Relaxed structures from a DFT study of a free-standing (001) film of 6 cation layers cut from β (C2/m) Ga2O3; indexed on a 12.2 × 3.0 × 5.8 Å cell, 2×1 cell, with 2 NH3 taken up on each face per 37 Å² cell

They can include metastable forms, forms that only their symmetry keeps from distorting, and reference structures, such as a clean host or a free molecule. Many lattices were held, and may come from another functional. Learned potentials proposed many of the starting structures, and made any amorphous part.

A film (24 Ga, 12 H, 4 N and 36 O atoms), relaxed in r2SCAN+rVV10:
76
Lattice="6.0842 0 0 1.521 6.1232 0 0 0 33.1" pbc="T T F"
H 5.213 0.611 7.005
H 4.081 1.75 7.079
H 0.942 1.616 7.268
N 4.928 1.43 7.542
O 1.787 1.331 7.643
H 3.044 4.45 7.957
H 2.851 2.855 8.184
H 5.905 2.985 8.168
N 3.027 3.732 8.678
O 6.065 3.755 8.754
Ga 4.578 0.765 9.281
Ga 1.539 0.751 9.36
O 1.532 5.898 9.61
O 4.586 5.898 9.619
Ga 1.517 4.003 9.932
Ga 4.55 3.995 9.937
O 1.528 2.119 10.635
O 4.557 2.104 10.619
O 6.093 4.169 11.33
O 3.053 4.171 11.352
Ga 3.052 2.287 12.038
Ga 6.09 2.286 12.032
O 3.047 0.378 12.368
O 6.092 0.377 12.359
Ga 6.091 5.501 12.644
Ga 3.049 5.501 12.659
O 1.527 2.652 13.192
O 4.575 2.652 13.19
O 3.049 5.018 14.429
O 6.091 5.022 14.419
Ga 1.53 2.173 14.965
Ga 4.573 2.172 14.965
O 3.051 1.174 15.25
O 6.093 1.172 15.25
Ga 1.527 5.387 15.581
Ga 4.571 5.388 15.58
O 1.527 3.502 16.279
O 4.571 3.502 16.278
O 3.049 5.56 16.979
O 6.091 5.561 16.977
Ga 3.048 3.676 17.678
Ga 6.09 3.675 17.678
O 3.047 1.768 18.003
O 6.089 1.767 18.004
Ga 1.526 0.77 18.287
Ga 4.568 0.77 18.287
O 1.527 4.042 18.834
O 4.569 4.042 18.834
O 1.526 0.29 20.06
O 4.568 0.289 20.059
Ga 1.526 3.567 20.611
Ga 4.568 3.567 20.611
O 3.047 2.56 20.893
O 6.089 2.56 20.893
Ga 3.048 0.647 21.211
Ga 6.09 0.647 21.21
O 1.526 4.903 21.914
O 4.568 4.903 21.914
O 1.528 0.831 22.631
O 4.57 0.831 22.631
Ga 3.063 5.085 23.351
Ga 6.105 5.085 23.351
O 3.051 3.171 23.626
O 6.093 3.171 23.626
Ga 1.531 2.197 23.901
Ga 4.573 2.197 23.901
N 1.545 5.329 24.595
N 4.587 5.329 24.595
H 0.102 0.073 25.12
H 3.145 0.073 25.12
H 1.538 4.597 25.302
H 4.58 4.597 25.302
O 1.371 1.69 25.651
O 4.413 1.689 25.65
H 2.23 1.729 26.094
H 5.271 1.729 26.095

A film (24 Ga, 12 H, 4 N and 36 O atoms), relaxed in r2SCAN+rVV10:
76
Lattice="6.0842 0 0 1.521 6.1232 0 0 0 33.3" pbc="T T F"
H 4.095 0.443 7.019
H 5.065 1.723 7.081
H 2.11 1.59 7.284
N 4.24 1.319 7.518
O 1.25 1.475 7.718
H 3.063 4.5 8.002
H 3.169 2.897 8.198
H 6.353 3.002 8.212
N 3.076 3.774 8.715
O 6.139 3.77 8.778
Ga 4.569 0.782 9.299
Ga 1.521 0.788 9.397
O 4.565 5.919 9.631
O 1.522 5.931 9.667
Ga 1.561 4.036 9.978
Ga 4.591 4.018 9.958
O 4.581 2.13 10.631
O 1.549 2.147 10.68
O 3.063 4.195 11.388
O 6.094 4.197 11.357
Ga 3.061 2.313 12.069
Ga 6.101 2.31 12.059
O 3.06 0.404 12.392
O 6.104 0.403 12.4
Ga 3.062 5.527 12.692
Ga 6.102 5.526 12.675
O 1.534 2.68 13.224
O 4.584 2.673 13.216
O 3.059 5.044 14.462
O 6.099 5.048 14.451
Ga 1.536 2.198 14.995
Ga 4.58 2.197 14.992
O 3.058 1.2 15.277
O 6.1 1.198 15.283
Ga 1.534 5.413 15.613
Ga 4.58 5.415 15.614
O 1.533 3.527 16.308
O 4.578 3.526 16.307
O 3.056 5.585 17.011
O 6.095 5.585 17.01
Ga 3.055 3.699 17.704
Ga 6.094 3.697 17.705
O 3.051 1.791 18.036
O 6.094 1.789 18.039
Ga 1.531 0.791 18.324
Ga 4.571 0.792 18.323
O 1.532 4.068 18.857
O 4.574 4.063 18.866
O 1.533 0.31 20.096
O 4.569 0.31 20.097
Ga 1.53 3.584 20.627
Ga 4.573 3.583 20.641
O 3.05 2.584 20.926
O 6.095 2.583 20.918
Ga 6.092 0.674 21.248
Ga 3.054 0.675 21.258
O 1.528 4.913 21.934
O 4.572 4.914 21.956
O 1.531 0.841 22.651
O 4.586 0.856 22.668
Ga 6.114 5.088 23.348
Ga 3.064 5.079 23.353
O 3.048 3.185 23.675
O 6.077 3.185 23.666
Ga 1.52 2.21 23.926
Ga 4.565 2.195 24.005
O 4.599 5.327 24.533
N 1.553 5.351 24.607
H 0.208 0.105 25.101
H 4.758 6.097 25.118
H 1.536 4.633 25.328
O 1.272 1.628 25.642
N 4.216 1.531 25.745
H 2.118 1.344 26.017
H 5.063 1.211 26.207
H 3.931 2.35 26.281

A film (24 Ga, 12 H, 4 N and 36 O atoms), relaxed in r2SCAN+rVV10:
76
Lattice="6.0842 0 0 1.521 6.1232 0 0 0 33.2" pbc="T T F"
H 5.208 0.628 6.979
H 4.075 1.766 7.049
H 0.936 1.635 7.239
N 4.921 1.447 7.513
O 1.781 1.351 7.615
H 3.037 4.47 7.93
H 5.9 3.006 8.14
H 2.846 2.875 8.158
N 3.02 3.753 8.652
O 6.058 3.777 8.725
Ga 1.532 0.772 9.332
Ga 4.571 0.785 9.254
O 1.525 5.919 9.583
O 4.58 5.919 9.593
Ga 1.509 4.025 9.906
Ga 4.543 4.017 9.911
O 1.519 2.14 10.607
O 4.548 2.125 10.59
O 3.043 4.193 11.326
O 6.083 4.191 11.302
Ga 3.041 2.308 12.01
Ga 6.079 2.306 12.001
O 3.036 0.399 12.342
O 6.08 0.398 12.333
Ga 3.037 5.522 12.633
Ga 6.079 5.521 12.618
O 1.515 2.672 13.163
O 4.563 2.672 13.162
O 3.037 5.04 14.403
O 6.08 5.043 14.394
Ga 1.515 2.194 14.936
Ga 4.559 2.193 14.935
O 3.037 1.196 15.222
O 6.08 1.194 15.222
Ga 1.515 5.41 15.556
Ga 4.56 5.411 15.555
O 4.559 3.522 16.249
O 1.515 3.522 16.25
O 3.038 5.58 16.954
O 6.079 5.581 16.952
Ga 3.038 3.693 17.646
Ga 6.08 3.692 17.646
O 3.038 1.784 17.982
O 6.08 1.784 17.983
Ga 1.517 0.784 18.271
Ga 4.558 0.784 18.271
O 1.517 4.061 18.803
O 4.56 4.061 18.803
O 1.517 0.305 20.044
O 4.559 0.305 20.044
Ga 1.519 3.576 20.573
Ga 4.561 3.576 20.573
O 3.04 2.581 20.866
O 6.082 2.581 20.866
Ga 3.039 0.674 21.205
Ga 6.081 0.674 21.204
O 1.514 4.902 21.889
O 4.556 4.902 21.889
O 1.528 0.844 22.603
O 4.57 0.844 22.602
Ga 3.051 5.066 23.276
Ga 6.093 5.066 23.276
O 3.016 3.182 23.631
O 6.058 3.182 23.631
Ga 1.496 2.19 23.93
Ga 4.538 2.19 23.93
O 1.541 5.328 24.461
O 4.583 5.328 24.461
H 0.22 0 25.021
H 3.262 0 25.021
N 1.131 1.427 25.625
N 4.173 1.427 25.625
H 1.963 1.066 26.08
H 5.005 1.066 26.08
H 0.772 2.168 26.221
H 3.814 2.168 26.221
